Relaxed structures: P-6m2 MoC(10-10) on P63/mmc CaIn2P2(0001)

5 cells of MoC(10-10) on 3 of CaIn2P2(0001), with [1-213] along [11-20]; the film is strained by +4.1% and −0.9% in the plane and −1.0% along its normal. The learned potential PET-MAD placed the film on the substrate, for up to three pairs of terminations. DFT then relaxed up to 6 Å on each side of the interface, with the rest of the substrate held and the rest of the film rigid, and the same atoms of each slab alone.

The interface (25 C, 9 Ca, 18 In, 25 Mo and 18 P atoms), relaxed in r2SCAN+rVV10:
95
Lattice="4.0356 0 0 -2.0178 10.4848 0 0 0 50.4" pbc="T T F"
In 2.017 1.164 7.137
In 0 4.659 7.137
In 2.017 8.154 7.137
P 0.001 2.332 8.394
P 2.019 5.827 8.394
P 0.001 9.322 8.394
Ca 0.002 0.003 10.122
Ca 2.019 3.498 10.122
Ca 0.002 6.993 10.122
P 2.018 1.165 11.939
P 0 4.66 11.939
P 2.018 8.155 11.939
In 0 2.33 13.116
In 2.018 5.825 13.116
In 0 9.32 13.116
In 0 2.33 15.896
In 2.018 5.825 15.896
In 0 9.32 15.896
P 2.018 1.165 17.072
P 0 4.66 17.072
P 2.018 8.155 17.072
Ca 0 0 18.861
Ca 2.018 3.495 18.861
Ca 0 6.99 18.861
P 0 2.33 20.65
P 2.018 5.825 20.65
P 0 9.32 20.65
In 2.018 1.165 21.827
In 0 4.66 21.827
In 2.018 8.155 21.827
In 2.018 1.165 24.607
In 0 4.66 24.607
In 2.018 8.155 24.607
P 0 2.33 25.783
P 2.018 5.825 25.783
P 0 9.32 25.783
Ca 2.009 3.511 27.546
Ca 0.004 6.999 27.614
Ca 2.017 10.471 27.551
P 2.016 1.192 29.261
P -0.026 4.635 29.376
P 2.031 8.171 29.448
In -0.011 2.278 30.494
In 1.982 5.75 30.601
In 0.018 9.422 30.557
C 0.034 1.895 32.695
C 0.028 10.252 32.691
C 2.062 3.97 32.755
C 0.052 6.103 32.8
C 2.058 8.188 32.884
Mo 2.054 1.907 33.393
Mo 0.033 3.979 33.431
Mo 2.063 6.075 33.404
Mo 0.036 8.171 33.446
Mo 2.054 10.281 33.406
C 1.044 0.84 35.067
C 3.07 2.937 35.08
C 1.045 5.014 35.101
C -0.964 7.134 35.123
C 1.047 9.236 35.108
Mo 3.067 0.84 35.904
Mo 1.049 2.933 35.903
Mo 3.064 5.03 35.916
Mo 1.048 7.126 35.923
Mo -0.968 9.229 35.913
C 0.04 1.885 37.577
C 2.058 3.982 37.577
C 0.04 6.079 37.577
C 2.058 8.176 37.577
C 0.04 10.273 37.577
Mo 2.056 1.889 38.409
Mo 0.038 3.986 38.409
Mo 2.056 6.082 38.409
Mo 0.038 8.179 38.409
Mo 2.056 10.276 38.409
C 1.047 0.836 40.075
C 3.064 2.933 40.075
C 1.047 5.03 40.075
C -0.971 7.127 40.075
C 1.047 9.224 40.075
Mo 3.067 0.84 40.907
Mo 1.049 2.937 40.907
Mo -0.969 5.034 40.907
Mo 1.049 7.131 40.907
Mo -0.969 9.228 40.907
C 0.041 1.884 42.648
C 2.058 3.981 42.648
C 0.041 6.078 42.648
C 2.058 8.175 42.648
C 0.041 10.272 42.648
Mo 2.061 1.888 43.304
Mo 0.043 3.985 43.304
Mo 2.061 6.082 43.304
Mo 0.043 8.179 43.304
Mo -1.974 10.276 43.304

The strained slab of P-6m2 MoC(10-10) alone (25 C and 25 Mo atoms), relaxed in r2SCAN+rVV10:
50
Lattice="4.0356 0 0 -2.0178 10.4848 0 0 0 24" pbc="T T F"
C 0.032 1.887 6.763
C 2.05 3.984 6.762
C 0.032 6.081 6.763
C 2.05 8.178 6.763
C 0.032 10.275 6.763
Mo 2.049 1.888 7.315
Mo 0.031 3.985 7.315
Mo 2.049 6.082 7.315
Mo 0.031 8.178 7.315
Mo 2.049 10.275 7.315
C 1.041 0.838 9.017
C 3.058 2.935 9.017
C 1.04 5.032 9.017
C -0.977 7.129 9.017
C 1.04 9.226 9.017
Mo 3.059 0.839 9.821
Mo 1.041 2.936 9.821
Mo 3.059 5.033 9.821
Mo 1.041 7.13 9.821
Mo -0.976 9.227 9.821
C 0.033 1.886 11.485
C 2.051 3.983 11.485
C 0.033 6.08 11.485
C 2.051 8.177 11.485
C 0.033 10.274 11.485
Mo 2.049 1.89 12.316
Mo 0.031 3.987 12.316
Mo 2.049 6.084 12.316
Mo 0.031 8.181 12.316
Mo 2.049 10.278 12.316
C 1.04 0.837 13.982
C 3.057 2.934 13.982
C 1.04 5.031 13.982
C -0.978 7.128 13.982
C 1.04 9.225 13.982
Mo 3.06 0.842 14.814
Mo 1.042 2.939 14.814
Mo 3.06 5.036 14.814
Mo 1.042 7.133 14.814
Mo -0.976 9.23 14.814
C 0.034 1.885 16.555
C 2.051 3.982 16.555
C 0.034 6.079 16.555
C 2.051 8.176 16.555
C 0.034 10.273 16.555
Mo 2.054 1.889 17.211
Mo 0.036 3.986 17.211
Mo 2.054 6.083 17.211
Mo 0.036 8.18 17.211
Mo 2.054 10.277 17.211
